Relaxed surfaces of LuVO4 (I41/amd)

Miller indices refer to the conventional cell with roughly a = 7.0 Å, c = 6.2 Å. A slab's termination, or an adsorbate's site, needn't be the most stable one. Unless it was free, the lattice is the bulk crystal's, which may come from another functional.

A (100) slab with H added as an adsorbate (HLu6O24V6, net moment 1 μB), relaxed in r2SCAN with the first 24 atoms held:
37
Lattice="6.215 0 0 0 7.0155 0 0 0 24.8781" pbc="T T F"
O 2.698 1.754 6.43
O 3.517 5.262 6.43
O 5.01 0.452 7.561
V 3.864 1.754 7.609
O 5.01 3.055 7.561
O 1.205 3.96 7.561
V 2.351 5.262 7.609
O 1.205 6.563 7.561
Lu 0.811 1.754 7.756
Lu 5.404 5.262 7.756
O 2.823 1.754 8.998
O 3.392 5.262 8.998
O 0.327 1.754 9.883
O 5.888 5.262 9.883
O 4.361 0.44 11.189
Lu 2.357 1.754 11.189
V 5.441 1.754 11.189
O 4.361 3.067 11.189
O 1.854 3.948 11.189
V 0.774 5.262 11.189
Lu 3.858 5.262 11.189
O 1.854 6.575 11.189
O 0.327 1.754 12.495
O 5.888 5.262 12.495
O 2.78 1.729 13.396
O 3.422 5.263 13.393
Lu 0.771 1.728 14.614
Lu 5.433 5.317 14.623
V 3.901 1.836 14.725
O 5.075 0.491 14.789
V 2.396 5.255 14.786
O 1.211 6.524 14.849
O 5.108 3.098 14.891
O 1.348 3.902 14.854
O 3.564 5.344 15.978
O 2.602 1.632 16.088
H 2.711 0.783 16.539

A (100) slab with H added as an adsorbate (HLu6O24V6, net moment 1 μB), relaxed in HSE06+D4 with the first 24 atoms held:
37
Lattice="6.215 0 0 0 7.0155 0 0 0 24.8781" pbc="T T F"
O 2.698 1.754 6.43
O 3.517 5.262 6.43
O 5.01 0.452 7.561
V 3.864 1.754 7.609
O 5.01 3.055 7.561
O 1.205 3.96 7.561
V 2.351 5.262 7.609
O 1.205 6.563 7.561
Lu 0.811 1.754 7.756
Lu 5.404 5.262 7.756
O 2.823 1.754 8.998
O 3.392 5.262 8.998
O 0.327 1.754 9.883
O 5.888 5.262 9.883
O 4.361 0.44 11.189
Lu 2.357 1.754 11.189
V 5.441 1.754 11.189
O 4.361 3.067 11.189
O 1.854 3.948 11.189
V 0.774 5.262 11.189
Lu 3.858 5.262 11.189
O 1.854 6.575 11.189
O 0.327 1.754 12.495
O 5.888 5.262 12.495
O 2.801 1.748 13.393
O 3.427 5.286 13.396
Lu 0.796 1.69 14.619
Lu 5.434 5.288 14.613
V 2.303 5.174 14.711
O 5.001 0.502 14.832
V 3.827 1.76 14.772
O 4.853 3.109 14.84
O 1.133 6.513 14.783
O 1.108 3.916 14.882
O 2.679 1.667 15.961
O 3.593 5.387 16.072
H 3.479 6.228 16.527
